Relaxed structures: AlP0.9375Sb0.0625/In0.3125Ga0.6875P on In0.3125Ga0.6875P(001)

Each layer is strained to the substrate's lattice, and an alloy is one quasirandom cell.

Bulk AlP0.9375Sb0.0625, strained in its (001) plane (AlP0.9375Sb0.0625), relaxed in r2SCAN+rVV10:
{"group": "P-4m2", "cell": {"a": 7.886, "c": 10.868}, "sites": [["Al", "4j", 0, 0.2499, 0.1244], ["Al", "4j", 0, 0.2673, 0.6359], ["Al", "4k", 0.2512, 0.5, 0.3748], ["Al", "4k", 0.2526, 0.5, 0.8783], ["P", "1a", 0, 0, 0], ["P", "1b", 0.5, 0.5, 0], ["P", "1c", 0.5, 0.5, 0.5], ["P", "2g", 0, 0.5, 0.0002], ["P", "2g", 0, 0.5, 0.4994], ["P", "8l", 0.2528, 0.2532, 0.2463], ["Sb", "1d", 0, 0, 0.5]]}

A superlattice of the two layers (24 Al, 15 Ga, 9 In, 47 P and 1 Sb atoms), relaxed in r2SCAN:
96
Lattice="7.8857 0 0 0 7.8857 0 0 0 33.0409" pbc="T T T"
Al 0.025 7.867 0.72
Al 0.026 3.959 0.76
Al 3.922 3.963 0.765
Al 3.922 7.865 0.752
P 5.92 7.877 2.047
P 1.975 3.967 2.116
P 5.914 3.95 2.065
P 1.969 7.86 2.096
Al 1.984 1.967 3.401
Al 5.903 1.967 3.383
Al 5.916 5.917 3.412
Al 1.971 5.917 3.458
P 7.881 1.97 4.689
P 3.948 1.968 4.753
P 3.955 5.916 4.775
P 7.875 5.915 4.768
Al 3.947 0.004 6.106
Al 7.881 0.037 6.051
Al 3.947 3.938 6.106
Al 7.881 3.905 6.052
P 1.942 0.03 7.407
P 5.943 0.032 7.413
P 1.941 3.912 7.411
P 5.944 3.91 7.418
Al 1.827 5.917 8.686
Al 6.058 5.917 8.687
Al 1.956 1.967 8.806
Al 5.928 1.967 8.807
P 3.944 1.967 10.14
P 7.883 1.961 10.167
Sb 3.943 5.918 10.155
P 7.884 5.924 10.177
Al 7.88 0.014 11.548
Al 7.88 3.929 11.505
Al 3.945 0.145 11.629
Al 3.945 3.797 11.616
P 1.963 0.037 12.923
P 5.918 0.032 12.942
P 1.944 3.906 12.878
P 5.938 3.912 12.897
Al 1.989 5.894 14.185
Al 5.89 5.894 14.225
Al 1.955 1.994 14.277
Al 5.925 1.993 14.293
P 0.018 5.911 15.469
P 0.005 1.974 15.582
P 3.932 2.076 15.613
P 3.916 5.817 15.565
In 3.911 7.871 17.044
In 0.029 3.981 17.077
Ga 3.914 3.967 17.058
In 0.035 7.847 17.071
P 5.813 4.04 18.455
P 5.909 7.786 18.541
P 2.069 3.949 18.573
P 1.981 0.001 18.661
In 5.901 1.991 19.919
Ga 1.994 5.901 19.949
Ga 5.891 5.895 19.9
Ga 1.993 1.99 19.957
P 7.862 5.897 21.243
P 3.967 5.912 21.277
P 0.087 1.981 21.356
P 3.861 1.972 21.383
Ga 3.947 3.974 22.642
Ga 7.881 3.973 22.635
Ga 7.881 7.85 22.637
Ga 3.946 7.853 22.644
P 1.971 4.045 23.921
P 1.982 7.78 23.944
P 5.898 0.002 24.007
P 5.913 3.943 23.984
Ga 1.988 5.896 25.338
Ga 5.898 5.898 25.341
In 1.989 1.984 25.355
Ga 5.894 1.99 25.356
P 0.012 5.912 26.614
P 7.784 1.968 26.737
P 3.93 5.826 26.704
P 4.039 2.07 26.823
In 0.005 3.982 28.216
Ga 3.948 3.986 28.21
In 0.006 7.841 28.219
In 3.944 7.852 28.213
P 5.82 4.064 29.636
P 2.07 3.947 29.683
P 5.916 7.769 29.738
P 1.978 0.004 29.781
Ga 1.997 1.995 31.072
In 5.901 1.999 31.074
Ga 1.994 5.897 31.069
Ga 5.894 5.891 31.108
P 0.012 5.889 32.414
P 3.933 5.908 32.448
P 0.104 1.992 32.49
P 3.848 1.977 32.528
